Relaxed point defects in CN3Nb4 (P-6m2)

Each is one defect in a periodic cell, named by the atoms that it adds and removes. Nearby atoms may have rearranged, and its site needn't be the most stable one. Unless it was free, the lattice is the bulk crystal's, which may come from another functional.

Cu in place of one Nb atom (C9CuN27Nb35), relaxed in r2SCAN:
72
Lattice="0 -10.3177 0 -8.9354 5.1589 0 -2.9785 -5.1589 -8.5914" pbc="T T T"
N -7.414 -12.9 -8.579
N -8.934 -10.303 -8.58
N -4.444 -7.759 -8.578
N -10.429 -7.731 -8.578
N -7.455 -7.74 -8.588
N -5.955 -5.144 -8.589
N -10.433 -2.585 -8.582
C -11.909 0 -8.584
Nb -3.013 -13.771 -7.155
Nb -7.45 -11.143 -7.156
Cu -4.653 -11.066 -7.158
Nb -8.949 -8.586 -7.158
Nb -5.985 -8.607 -7.161
Nb -2.946 -8.617 -7.158
Nb -10.426 -5.976 -7.162
Nb -7.449 -6.009 -7.166
Nb -4.458 -6.026 -7.157
Nb -5.922 -3.452 -7.159
Nb -8.921 -3.439 -7.16
Nb -10.431 -0.857 -7.151
C -6.035 -10.269 -5.714
N -2.881 -10.25 -5.691
N -4.446 -7.758 -5.738
N -10.429 -7.732 -5.739
N -7.455 -7.741 -5.737
C -8.93 -5.157 -5.732
C -2.971 -5.161 -5.721
N -5.953 -5.142 -5.734
N -4.473 -2.695 -5.686
N -10.433 -2.583 -5.728
N -7.413 -2.583 -5.738
N -8.935 0.014 -5.728
Nb -4.463 -11.177 -4.39
Nb -5.953 -8.601 -4.301
Nb -2.961 -8.595 -4.293
Nb -10.412 -6.009 -4.297
Nb -7.445 -6.016 -4.297
Nb -4.452 -6.025 -4.287
Nb -1.486 -6.016 -4.268
Nb -2.976 -3.454 -4.289
Nb -8.922 -3.44 -4.29
Nb -5.947 -3.447 -4.295
Nb -7.44 -0.854 -4.296
Nb -8.938 1.722 -4.292
N -2.974 -10.309 -2.884
N -7.451 -7.751 -2.865
N -4.441 -7.749 -2.863
C -8.928 -5.159 -2.863
N -5.945 -5.143 -2.86
N -7.424 -2.585 -2.857
N -4.473 -2.583 -2.882
N -1.47 -2.59 -2.868
C -5.933 -0.005 -2.891
N -1.492 -7.741 -2.841
C -2.959 -5.17 -2.834
N -8.932 0.012 -2.843
Nb -4.465 -0.858 -1.457
Nb -2.969 -8.608 -1.432
Nb -7.444 -6.015 -1.428
Nb -4.46 -6.014 -1.424
Nb -8.934 -3.449 -1.428
Nb -5.957 -3.432 -1.433
Nb -2.977 -3.442 -1.429
Nb -1.479 -0.865 -1.435
Nb -7.429 -0.849 -1.436
Nb -8.92 1.721 -1.43
Nb -5.94 1.715 -1.438
Nb -1.483 -6.017 -1.335
N -1.496 -7.852 -0.035
C -3.056 -5.11 -0.01
C -5.948 0 -0.004
N -8.834 0.069 -0.04

Cu in place of one C atom (C8CuN27Nb36), relaxed in r2SCAN:
72
Lattice="0 -10.3177 0 -8.9354 5.1589 0 -2.9785 -5.1589 -8.5914" pbc="T T T"
N -7.399 -12.92 -8.59
N -4.46 -12.854 -8.59
Cu -11.91 -10.316 -8.59
N -8.899 -10.34 -8.589
C -5.953 -10.316 -8.59
N -7.486 -7.761 -8.59
N -4.502 -7.753 -8.59
C -8.932 -5.157 -8.59
N -11.91 -5.107 -8.59
Nb -7.413 -11.19 -7.156
Nb -4.467 -11.142 -7.156
Nb -8.953 -8.607 -7.164
Nb -5.981 -8.615 -7.156
Nb -2.974 -8.573 -7.164
Nb -10.419 -5.983 -7.158
Nb -7.473 -6.032 -7.158
Nb -8.903 -3.456 -7.158
Nb -5.934 -3.45 -7.164
Nb -2.976 -13.629 -7.092
Nb -4.573 -6.081 -7.092
Nb -10.311 -0.92 -7.092
C -5.953 -10.316 -5.72
N -2.976 -10.281 -5.725
N -7.472 -7.755 -5.725
N -4.468 -7.761 -5.712
N -10.407 -7.718 -5.712
C -8.932 -5.157 -5.72
N -5.976 -5.154 -5.712
C -2.975 -5.157 -5.747
N -10.413 -2.599 -5.712
N -7.412 -2.594 -5.725
N -4.484 -2.562 -5.712
N -8.908 0.011 -5.712
Nb -4.475 -11.17 -4.294
Nb -8.933 -8.595 -4.294
Nb -5.953 -8.608 -4.294
Nb -2.974 -8.595 -4.294
Nb -10.413 -6.005 -4.296
Nb -7.457 -6.016 -4.296
Nb -4.45 -6.016 -4.293
Nb -1.494 -6.005 -4.293
Nb -8.925 -3.45 -4.296
Nb -2.981 -3.45 -4.293
Nb -5.953 -3.439 -4.294
Nb -7.432 -0.852 -4.294
N -2.998 -10.307 -2.877
N -7.439 -7.761 -2.877
N -4.435 -7.755 -2.864
N -1.5 -7.719 -2.877
N -5.931 -5.154 -2.877
C -2.975 -5.157 -2.869
N -7.423 -2.562 -2.877
N -4.495 -2.594 -2.864
N -1.494 -2.599 -2.877
N -8.931 0.037 -2.864
C -5.953 0.002 -2.869
C -8.932 -5.157 -2.842
Nb -7.334 -6.081 -1.497
Nb -8.931 -3.311 -1.497
Nb -1.595 -0.92 -1.497
Nb -2.954 -8.607 -1.425
Nb -4.434 -6.032 -1.431
Nb -1.488 -5.983 -1.431
Nb -3.003 -3.456 -1.431
Nb -5.973 -3.45 -1.425
Nb -4.494 -0.872 -1.432
Nb -7.44 -0.825 -1.432
Nb -8.933 1.745 -1.425
Nb -5.926 1.703 -1.433
N -7.447 -2.537 0.001
N -3.008 -0.022 0.001
N -7.405 2.565 0.001

Cu in place of one N atom (C9CuN26Nb36), relaxed in r2SCAN:
72
Lattice="0 -10.3177 0 -8.9354 5.1589 0 -2.9785 -5.1589 -8.5914" pbc="T T T"
N -4.454 -7.744 -8.59
C -3.016 -5.153 -8.59
N -11.908 -5.086 -8.59
Nb -7.415 -11.191 -7.162
Nb -4.458 -11.184 -7.168
Nb -5.93 -8.617 -7.158
Nb -2.978 -8.567 -7.157
Nb -7.47 -6.03 -7.166
Nb -4.487 -6.03 -7.158
Nb -5.984 -3.456 -7.162
Nb -8.936 -3.417 -7.162
Nb -10.426 -0.833 -7.164
Nb -3.08 -13.823 -7.088
Nb -8.825 -8.66 -7.091
Nb -10.42 -5.897 -7.088
C -5.939 -10.325 -5.731
N -2.989 -10.279 -5.71
N -10.411 -7.747 -5.691
N -7.432 -7.746 -5.709
N -4.454 -7.746 -5.722
N -5.971 -5.155 -5.729
C -2.992 -5.179 -5.71
C -8.928 -5.139 -5.712
N -10.439 -2.569 -5.729
N -7.432 -2.587 -5.73
N -4.505 -2.593 -5.712
N -8.92 -0.004 -5.71
Nb -4.471 -11.175 -4.299
Nb -1.494 -11.182 -4.286
Nb -5.949 -8.598 -4.296
Nb -2.986 -8.594 -4.296
Nb -7.45 -6.017 -4.296
Nb -4.464 -6.026 -4.295
Nb -1.493 -6.017 -4.293
Nb -8.934 -3.432 -4.306
Nb -5.968 -3.441 -4.306
Nb -2.972 -3.443 -4.286
Nb -7.44 -0.864 -4.306
Nb -8.939 1.73 -4.285
N -2.994 -10.311 -2.863
N -7.456 -7.728 -2.862
N -4.454 -7.746 -2.87
N -1.528 -7.748 -2.881
C -8.949 -5.176 -2.879
N -5.943 -5.167 -2.883
C -2.964 -5.171 -2.861
N -7.432 -2.587 -2.9
N -4.456 -2.591 -2.881
N -1.476 -2.588 -2.862
N -8.942 0.039 -2.88
C -5.946 0.022 -2.882
Nb -9.039 -3.504 -1.503
Nb -5.848 -3.503 -1.5
Nb -7.439 -0.739 -1.503
Nb -3.006 -8.614 -1.434
Nb -7.449 -5.992 -1.426
Nb -4.438 -6.033 -1.433
Nb -1.479 -6.024 -1.423
Nb -2.951 -3.46 -1.43
Nb -4.491 -0.872 -1.427
Nb -1.509 -0.87 -1.429
Nb -5.957 1.742 -1.434
Nb -8.934 1.751 -1.429
N -1.549 -7.78 -0.001
N -5.907 -5.16 -0.001
C -2.952 -5.174 0
Cu -7.443 -2.581 0
N -4.442 -2.622 0.001
C -5.98 0.03 -0.001
N -3.005 -0.004 0
N -7.456 2.605 0
N -4.456 2.571 -0.001
